Relaxed surfaces of Ba8Ta9O27 (P4/mmm)

Miller indices refer to the conventional cell with roughly a = 12.2 Å, c = 4.1 Å. A slab's termination, or an adsorbate's site, needn't be the most stable one. Unless it was free, the lattice is the bulk crystal's, which may come from another functional.

A (110) slab (16 Ba, 54 O and 18 Ta atoms), relaxed in r2SCAN:
88
Lattice="4.0751 0 0 0 17.2673 0 0 0 33.0886" pbc="T T F"
O 2.038 15.65 7.878
O 2.038 1.565 7.961
O 2.038 4.46 8.196
Ba 0 0.058 8.348
Ba 0 5.83 8.917
Ta 2.038 2.917 9.208
Ba 0 11.577 9.288
Ta 2.038 14.545 9.319
O 0 2.894 9.44
O 0 14.375 9.411
O 0 8.606 9.939
Ta 2.038 8.594 10.13
O 2.038 6.73 10.514
O 2.038 10.431 10.6
O 2.038 1.376 10.818
O 2.038 13.022 10.909
O 2.038 15.766 10.91
O 2.038 4.137 10.99
Ta 2.038 0.014 12.174
Ba 0 2.824 12.159
O 0 5.652 12.239
Ta 2.038 5.681 12.212
O 0 11.616 12.243
Ba 0 14.437 12.218
Ta 2.038 11.581 12.251
O 0 17.247 12.288
O 2.038 7.12 13.636
O 2.038 1.415 13.704
O 2.038 4.302 13.723
O 2.038 10.136 13.666
O 2.038 12.973 13.734
O 2.038 15.855 13.727
Ta 2.038 8.624 14.941
Ba 0 5.782 15.035
O 0 2.847 15.14
Ta 2.038 2.85 15.135
O 0 8.626 15.055
Ba 0 11.47 15.065
Ta 2.038 14.413 15.149
O 0 14.413 15.153
Ba 0 17.262 15.158
O 2.038 4.306 16.533
O 2.038 7.199 16.465
O 2.038 10.053 16.488
O 2.038 1.42 16.6
O 2.038 12.94 16.556
O 2.038 15.833 16.624
O 0 5.779 17.936
Ta 2.038 5.78 17.94
Ba 0 8.629 17.931
O 0 11.48 17.948
Ba 0 2.837 18.024
Ta 2.038 11.483 17.953
O 0 17.26 18.033
Ba 0 14.416 18.054
Ta 2.038 17.258 18.148
O 2.038 1.502 19.423
O 2.038 4.34 19.355
O 2.038 7.221 19.362
O 2.038 10.048 19.384
O 2.038 12.936 19.366
O 2.038 15.754 19.452
Ta 2.038 2.948 20.838
O 0 2.983 20.846
O 0 8.613 20.8
Ba 0 5.803 20.871
Ta 2.038 8.648 20.914
Ba 0 11.458 20.929
O 0 14.286 20.85
Ta 2.038 14.315 20.877
O 2.038 12.77 22.099
O 2.038 4.389 22.18
O 2.038 7.132 22.179
O 2.038 10.009 22.271
O 2.038 1.797 22.489
O 2.038 15.364 22.574
Ta 2.038 17.227 22.958
O 0 17.24 23.149
O 0 11.528 23.648
O 0 5.741 23.678
Ba 0 2.943 23.801
Ta 2.038 5.911 23.77
Ta 2.038 11.551 23.881
Ba 0 14.464 24.172
Ba 0 8.692 24.74
O 2.038 13.093 24.892
O 2.038 10.199 25.127
O 2.038 7.016 25.21

A (110) slab (16 Ba, 54 O and 18 Ta atoms), relaxed in r2SCAN with the first 44 atoms held:
88
Lattice="4.0751 0 0 0 17.2673 0 0 0 31.6294" pbc="T T F"
O 0 0 12.187
O 0 5.756 12.218
Ta 2.038 5.751 12.213
Ba 0 8.634 12.186
O 0 11.511 12.218
Ta 2.038 11.517 12.213
Ta 2.038 0 12.301
Ba 0 2.833 12.263
Ba 0 14.434 12.263
O 2.038 1.474 13.622
O 2.038 15.793 13.622
O 2.038 4.306 13.658
O 2.038 7.192 13.654
O 2.038 10.075 13.654
O 2.038 12.961 13.658
Ta 2.038 2.795 15.096
O 0 2.909 15.096
Ba 0 5.724 15.096
O 0 8.634 15.096
Ta 2.038 8.634 15.096
Ba 0 11.544 15.096
O 0 14.358 15.096
Ta 2.038 14.472 15.096
O 2.038 4.306 16.534
O 2.038 7.192 16.537
O 2.038 10.075 16.537
O 2.038 12.961 16.534
O 2.038 1.474 16.57
O 2.038 15.793 16.57
Ta 2.038 0 17.891
Ba 0 2.833 17.929
Ba 0 14.434 17.929
O 0 0 18.005
O 0 5.756 17.974
Ta 2.038 5.751 17.979
Ba 0 8.634 18.006
O 0 11.511 17.974
Ta 2.038 11.517 17.979
O 2.038 1.438 19.402
O 2.038 4.317 19.413
O 2.038 7.196 19.423
O 2.038 10.072 19.423
O 2.038 12.95 19.413
O 2.038 15.829 19.402
O 2.038 1.451 8.124
O 2.038 4.265 8.114
O 2.038 7.226 8.079
O 2.038 10.041 8.079
O 2.038 13.002 8.114
O 2.038 15.817 8.124
Ba 0 5.72 8.649
Ba 0 11.547 8.649
Ba 0 0 8.849
Ta 2.038 8.634 9.207
Ta 2.038 2.85 9.254
Ta 2.038 14.417 9.254
O 0 8.634 9.543
O 0 2.88 9.577
O 0 14.387 9.577
O 2.038 1.436 10.982
O 2.038 4.331 10.975
O 2.038 7.199 10.972
O 2.038 10.068 10.972
O 2.038 12.936 10.975
O 2.038 15.831 10.982
Ba 0 0 20.799
O 0 2.87 20.83
Ta 2.038 2.855 20.849
Ba 0 5.789 20.845
O 0 8.634 20.84
Ba 0 11.478 20.845
O 0 14.398 20.83
Ta 2.038 14.412 20.849
Ta 2.038 8.634 20.964
O 2.038 1.498 22.333
O 2.038 4.246 22.316
O 2.038 7.194 22.332
O 2.038 10.073 22.332
O 2.038 13.021 22.316
O 2.038 15.769 22.333
Ta 2.038 5.639 23.544
Ta 2.038 11.629 23.544
O 0 0 23.641
Ta 2.038 0 23.564
O 0 5.629 23.657
O 0 11.638 23.657
Ba 0 2.822 24.522
Ba 0 14.445 24.522

A (100) slab (8 Ba, 27 O and 9 Ta atoms), relaxed in r2SCAN with the first 15 atoms held:
44
Lattice="4.0751 0 0 0 12.2098 0 0 0 26.0335" pbc="T T F"
Ba 0 0 11.906
Ba 0 4.047 11.947
Ba 0 8.163 11.947
O 2.038 2.028 11.962
O 2.038 6.105 11.966
O 2.038 10.182 11.962
O 2.038 0 14.005
O 0 2.035 14.005
Ta 2.038 2.028 14.005
O 2.038 4.066 14.005
O 0 6.105 14.005
Ta 2.038 6.105 14.005
O 2.038 8.144 14.005
O 0 10.175 14.005
Ta 2.038 10.182 14.005
Ba 0 3.985 7.836
Ba 0 8.224 7.836
O 2.038 2.356 7.993
O 2.038 6.105 7.977
O 2.038 9.854 7.993
Ta 2.038 1.985 9.807
Ta 2.038 10.225 9.807
O 2.038 0 9.944
O 0 6.105 9.924
Ta 2.038 6.105 9.89
O 0 2.063 9.957
O 2.038 4.092 10.01
O 2.038 8.118 10.01
O 0 10.147 9.957
Ba 0 0 16.119
O 2.038 2.03 16.053
Ba 0 4.067 16.116
O 2.038 6.105 16.055
Ba 0 8.142 16.116
O 2.038 10.18 16.053
Ta 2.038 2.035 17.994
Ta 2.038 6.105 17.992
Ta 2.038 10.175 17.994
O 2.038 0 18.079
O 0 2.035 18.076
O 2.038 4.069 18.074
O 0 6.105 18.081
O 2.038 8.141 18.074
O 0 10.175 18.076

A (210) slab (16 Ba, 54 O and 18 Ta atoms), relaxed in r2SCAN with the first 39 atoms held:
88
Lattice="4.0751 0 0 0 27.302 0 0 0 26.7803" pbc="T T F"
Ta 2.038 24.493 11.544
O 2.038 1.818 11.567
O 0 6.37 11.57
Ta 2.038 6.377 11.567
O 2.038 10.918 11.58
O 0 15.471 11.57
Ta 2.038 15.474 11.576
O 2.038 19.977 11.592
O 0 24.602 11.58
O 2.038 4.554 12.478
Ba 0 9.129 12.537
O 2.038 13.647 12.49
Ba 0 18.258 12.452
O 2.038 22.774 12.525
Ba 0 27.271 12.47
Ta 2.038 20.958 13.311
O 0 2.73 13.39
Ta 2.038 2.73 13.39
O 2.038 7.29 13.395
O 0 11.841 13.36
O 2.038 16.381 13.39
O 0 20.922 13.42
O 2.038 25.472 13.386
Ta 2.038 11.805 13.469
Ba 0 23.633 14.243
O 2.038 0.907 14.302
Ba 0 5.491 14.31
O 2.038 9.988 14.256
Ba 0 14.504 14.329
O 2.038 19.116 14.29
O 2.038 3.642 15.214
O 0 8.161 15.2
Ta 2.038 8.269 15.237
O 2.038 12.786 15.188
O 0 17.291 15.21
Ta 2.038 17.288 15.204
O 2.038 21.844 15.2
O 0 26.392 15.21
Ta 2.038 26.386 15.213
O 2.038 20.277 8.054
O 2.038 26.908 8.134
O 2.038 8.804 8.194
O 0 22.363 8.407
Ta 2.038 22.135 8.566
Ba 0 25.323 8.62
Ba 0 7.333 8.766
O 2.038 2.496 8.91
O 2.038 11.701 8.953
Ba 0 16.455 8.979
Ta 2.038 0.782 9.557
Ta 2.038 10.006 9.624
O 0 19.057 9.739
Ta 2.038 19.345 9.707
O 2.038 23.718 9.737
O 0 0.708 9.833
O 2.038 5.606 9.823
O 2.038 14.783 9.773
O 0 9.882 9.862
Ba 0 3.561 10.266
Ba 0 12.709 10.378
O 2.038 17.336 10.737
O 2.038 8.183 10.844
O 2.038 26.309 10.808
Ba 0 20.226 16.014
O 2.038 24.548 15.977
O 2.038 6.475 16.104
O 2.038 15.426 16.053
Ba 0 1.801 16.472
O 0 4.698 17.029
O 2.038 9.108 17.035
O 0 13.659 17.041
O 0 22.882 16.998
O 2.038 27.154 16.977
Ta 2.038 4.509 17.085
Ta 2.038 13.403 17.058
Ta 2.038 22.885 17.188
O 2.038 17.762 17.266
O 2.038 2.903 17.929
Ba 0 7.468 17.954
Ba 0 16.207 18.005
Ba 0 25.528 18.045
O 2.038 21.17 18.091
Ta 2.038 10.644 18.253
O 0 10.396 18.42
Ta 2.038 19.247 18.446
O 0 19.144 18.506
O 2.038 24.064 18.611
O 2.038 12.512 18.738

A (310) slab (24 Ba, 81 O and 27 Ta atoms), relaxed in r2SCAN with the first 50 atoms held:
132
Lattice="4.0751 0 0 0 38.6108 0 0 0 27.4023" pbc="T T F"
O 2.038 4.501 11.78
O 2.038 10.95 11.774
O 2.038 17.422 11.754
O 2.038 23.816 11.761
O 2.038 30.236 11.764
O 2.038 36.684 11.769
O 0 9.009 12.414
Ta 2.038 9.011 12.42
O 0 21.879 12.414
Ta 2.038 21.877 12.407
Ba 0 28.295 12.353
O 0 34.75 12.414
Ta 2.038 34.75 12.414
Ba 0 2.594 12.474
O 2.038 26.388 13.047
O 2.038 0.653 13.063
O 2.038 7.073 13.066
O 2.038 13.466 13.073
O 2.038 19.939 13.053
O 2.038 32.816 13.058
O 0 5.162 13.673
Ba 0 11.644 13.681
Ta 2.038 17.944 13.664
O 0 18.046 13.715
Ba 0 24.468 13.672
O 0 30.889 13.701
Ta 2.038 30.882 13.703
Ba 0 37.353 13.715
Ta 2.038 5.111 13.775
O 2.038 3.202 14.297
O 2.038 9.653 14.344
O 2.038 22.522 14.341
O 2.038 28.958 14.344
O 2.038 35.394 14.348
O 2.038 16.104 14.392
Ta 2.038 14.194 14.914
O 0 1.259 14.974
Ta 2.038 1.361 15.025
Ba 0 7.662 15.008
O 0 14.143 15.016
Ba 0 20.564 14.973
O 0 27.028 14.988
Ta 2.038 27.034 14.985
Ba 0 33.448 15.017
O 2.038 5.839 15.615
O 2.038 12.232 15.622
O 2.038 18.653 15.626
O 2.038 25.101 15.63
O 2.038 31.528 15.641
O 2.038 37.977 15.635
O 2.038 9.332 7.892
O 2.038 35.113 7.925
O 2.038 2.925 8.109
Ba 0 1.364 8.495
O 0 33.339 8.648
O 0 7.589 8.686
Ta 2.038 7.698 8.705
Ba 0 14.159 8.665
Ta 2.038 33.425 8.676
Ta 2.038 20.313 8.817
O 0 20.451 8.753
O 2.038 18.396 8.995
O 2.038 5.707 9.213
O 2.038 12.286 9.25
O 2.038 31.432 9.176
O 2.038 38.107 9.224
O 2.038 24.939 9.31
Ba 0 10.415 9.412
Ba 0 36.13 9.373
Ba 0 23.329 9.499
Ta 2.038 3.829 9.73
O 0 16.635 9.827
O 0 3.783 9.892
Ta 2.038 16.662 9.93
O 0 29.579 9.877
Ta 2.038 29.609 9.939
O 2.038 14.748 10.407
O 2.038 21.352 10.415
O 2.038 8.319 10.505
O 2.038 27.682 10.487
O 2.038 34.017 10.502
O 2.038 1.941 10.604
Ta 2.038 25.748 10.97
Ba 0 6.339 11.149
O 0 12.831 11.084
Ta 2.038 12.898 11.118
Ba 0 32.147 11.11
O 0 38.603 11.113
Ta 2.038 38.6 11.092
Ba 0 19.139 11.183
O 0 25.738 11.156
Ba 0 16.881 16.152
O 0 10.275 16.283
Ta 2.038 10.286 16.311
O 0 23.19 16.289
Ta 2.038 23.195 16.306
Ba 0 29.683 16.295
O 0 36.052 16.283
Ta 2.038 36.074 16.33
O 2.038 21.255 16.783
O 2.038 34.127 16.846
O 2.038 8.356 16.865
O 2.038 27.736 16.904
O 2.038 1.779 16.964
O 2.038 14.508 16.999
O 0 19.44 17.55
O 0 32.257 17.53
Ta 2.038 6.178 17.595
O 0 6.454 17.577
Ba 0 0.192 17.688
Ba 0 12.81 17.713
Ta 2.038 19.42 17.749
Ta 2.038 32.217 17.706
Ba 0 25.683 17.989
O 2.038 10.867 18.152
O 2.038 23.71 18.167
O 2.038 30.336 18.229
O 2.038 36.656 18.16
Ta 2.038 3.208 18.326
O 0 2.949 18.411
O 0 15.572 18.527
Ta 2.038 15.691 18.493
O 2.038 17.631 18.476
Ba 0 8.855 18.734
Ta 2.038 28.343 18.722
O 0 28.438 18.74
Ba 0 34.729 18.908
Ba 0 21.911 18.952
O 2.038 4.978 19.068
O 2.038 20.402 19.317
O 2.038 33.143 19.317
O 2.038 26.674 19.496

A (101) slab (24 Ba, 81 O and 27 Ta atoms), relaxed in r2SCAN with the first 50 atoms held:
132
Lattice="12.2098 0 0 0 12.8719 0 0 0 27.3991" pbc="T T F"
O 2.028 5.788 11.768
O 6.105 5.792 11.767
O 10.182 5.788 11.768
O 2.057 12.211 11.773
O 6.105 12.232 11.766
O 10.153 12.211 11.773
Ta 1.976 3.81 12.428
Ta 10.234 3.81 12.428
O 0 3.913 12.394
O 4.062 3.859 12.412
Ta 6.105 3.859 12.412
O 8.148 3.859 12.412
Ba 4.047 10.323 12.403
Ba 8.163 10.323 12.403
Ba 0 10.362 12.39
O 2.085 1.935 13.054
O 6.105 1.935 13.054
O 10.125 1.935 13.054
O 2.035 8.371 13.054
O 6.105 8.371 13.054
O 10.175 8.371 13.054
O 4.062 0.011 13.696
Ta 6.105 0.012 13.696
O 8.148 0.011 13.696
Ta 1.976 0.061 13.68
Ta 10.234 0.061 13.68
Ba 0 6.381 13.718
Ba 4.047 6.419 13.705
Ba 8.163 6.419 13.705
O 0 12.829 13.714
O 2.057 4.532 14.335
O 6.105 4.511 14.342
O 10.153 4.532 14.335
O 2.028 10.954 14.34
O 6.105 10.95 14.341
O 10.182 10.954 14.34
Ba 4.006 2.58 14.987
Ba 8.203 2.58 14.987
O 0 9.016 14.987
Ta 2.028 9.016 14.987
O 4.066 9.016 14.987
Ta 6.105 9.016 14.987
O 8.144 9.016 14.987
Ta 10.182 9.016 14.987
O 2.057 0.629 15.638
O 6.105 0.65 15.631
O 10.153 0.629 15.638
O 2.028 7.078 15.634
O 6.105 7.082 15.632
O 10.182 7.078 15.634
O 6.105 4.169 7.918
O 2.042 10.492 8.119
O 10.167 10.492 8.119
O 6.105 10.624 8.067
Ba 0 8.975 8.441
Ba 4.076 9.032 8.46
Ba 8.134 9.032 8.46
Ta 6.105 2.526 8.721
O 4.018 2.455 8.766
O 8.192 2.455 8.766
O 2.049 0.36 8.859
O 10.161 0.36 8.859
Ta 1.983 2.285 8.947
Ta 10.227 2.285 8.947
O 0 2.437 8.935
O 6.105 0.543 9.179
O 2.069 7.144 9.24
O 10.141 7.144 9.24
O 6.105 7.185 9.248
Ba 4.103 5.171 9.536
Ba 8.107 5.171 9.536
Ba 0 5.137 9.68
Ta 1.993 11.509 9.677
Ta 6.105 11.527 9.674
Ta 10.216 11.509 9.677
O 0 11.388 9.825
O 4.072 11.472 9.87
O 8.137 11.472 9.87
O 2.079 3.531 10.39
O 10.131 3.531 10.39
O 6.105 3.163 10.508
O 2.038 9.625 10.611
O 10.172 9.625 10.611
O 6.105 9.658 10.582
O 0 7.698 11.101
Ta 2.039 7.689 11.087
O 4.073 7.713 11.131
Ta 6.105 7.715 11.088
O 8.137 7.713 11.131
Ta 10.171 7.689 11.087
Ba 4.045 1.151 11.164
Ba 8.165 1.151 11.164
Ba 0 11.635 16.234
Ba 4.037 11.638 16.162
Ba 8.173 11.638 16.162
Ta 1.967 5.107 16.337
O 4.084 5.11 16.258
Ta 6.105 5.124 16.34
O 8.125 5.11 16.258
Ta 10.243 5.107 16.337
O 0 5.218 16.354
O 2.109 3.211 16.919
O 6.105 3.227 16.923
O 10.1 3.211 16.919
O 2.055 9.755 16.89
O 10.155 9.755 16.89
O 6.105 9.679 16.951
Ta 1.929 1.254 17.501
Ta 10.281 1.254 17.501
O 4.11 1.257 17.568
O 8.1 1.257 17.568
Ta 6.105 1.047 17.706
O 0 1.322 17.655
Ba 4.031 7.698 17.752
Ba 8.179 7.698 17.752
O 2.209 5.779 18.115
O 10.001 5.779 18.115
O 6.105 5.802 18.153
O 2.014 12.343 18.279
O 10.196 12.343 18.279
Ba 0 7.318 18.467
Ta 6.105 10.911 18.621
Ba 3.986 3.762 18.749
Ba 8.224 3.762 18.749
Ta 2.033 10.344 18.705
Ta 10.177 10.344 18.705
O 0 10.379 18.744
O 4.148 10.524 18.702
O 8.062 10.524 18.702
O 6.105 12.723 19.242
O 2.139 8.701 19.507
O 10.071 8.701 19.507

A (100) slab (16 Ba, 54 O and 18 Ta atoms), relaxed in r2SCAN:
88
Lattice="4.0751 0 0 0 24.4196 0 0 0 28.0098" pbc="T T F"
Ba 0 16.183 7.845
Ba 0 20.447 7.845
O 2.038 14.54 7.968
O 2.038 18.315 7.965
O 2.038 22.089 7.968
Ta 2.038 14.155 9.784
Ta 2.038 22.474 9.784
O 2.038 0.039 9.915
O 2.038 4.075 9.944
O 0 6.105 9.936
O 2.038 8.135 9.944
O 2.038 12.171 9.915
O 0 14.245 9.937
O 0 18.315 9.916
Ta 2.038 18.315 9.876
O 0 22.385 9.937
O 0 2.06 9.965
Ta 2.038 2.068 10.043
Ta 2.038 6.105 10.022
Ta 2.038 10.142 10.043
O 0 10.15 9.965
O 2.038 16.29 9.987
O 2.038 20.339 9.987
Ba 0 4.076 11.926
Ba 0 8.134 11.926
Ba 0 12.235 11.902
O 2.038 14.212 11.933
Ba 0 16.251 11.928
Ba 0 20.379 11.928
O 2.038 22.418 11.933
Ba 0 24.394 11.902
O 2.038 2.049 11.972
O 2.038 6.105 11.963
O 2.038 10.16 11.972
O 2.038 18.315 11.953
O 2.038 0 14.005
O 0 2.032 14.019
Ta 2.038 2.03 14.029
O 2.038 4.067 14.016
O 0 6.105 14.006
Ta 2.038 6.105 14.012
O 2.038 8.142 14.016
O 0 10.177 14.019
Ta 2.038 10.18 14.029
O 2.038 12.21 14.005
O 0 14.242 13.991
Ta 2.038 14.24 13.981
O 2.038 16.277 13.994
O 0 18.315 14.004
Ta 2.038 18.315 13.998
O 2.038 20.352 13.994
O 0 22.387 13.991
Ta 2.038 22.39 13.981
O 2.038 14.259 16.038
O 2.038 18.315 16.047
O 2.038 22.37 16.038
Ba 0 0.025 16.108
O 2.038 2.002 16.077
Ba 0 4.041 16.082
O 2.038 6.105 16.057
Ba 0 8.169 16.082
O 2.038 10.208 16.077
Ba 0 12.185 16.108
Ba 0 16.286 16.083
Ba 0 20.344 16.083
O 2.038 4.081 18.023
O 2.038 8.129 18.023
O 0 14.269 18.045
Ta 2.038 14.278 17.967
Ta 2.038 18.315 17.988
O 0 22.36 18.045
Ta 2.038 22.351 17.967
O 0 2.035 18.073
O 0 6.105 18.094
Ta 2.038 6.105 18.134
O 0 10.175 18.073
O 2.038 12.248 18.095
O 2.038 16.285 18.066
O 0 18.315 18.074
O 2.038 20.345 18.066
O 2.038 24.381 18.095
Ta 2.038 1.946 18.226
Ta 2.038 10.264 18.226
O 2.038 2.33 20.042
O 2.038 6.105 20.045
O 2.038 9.879 20.042
Ba 0 3.973 20.165
Ba 0 8.237 20.165
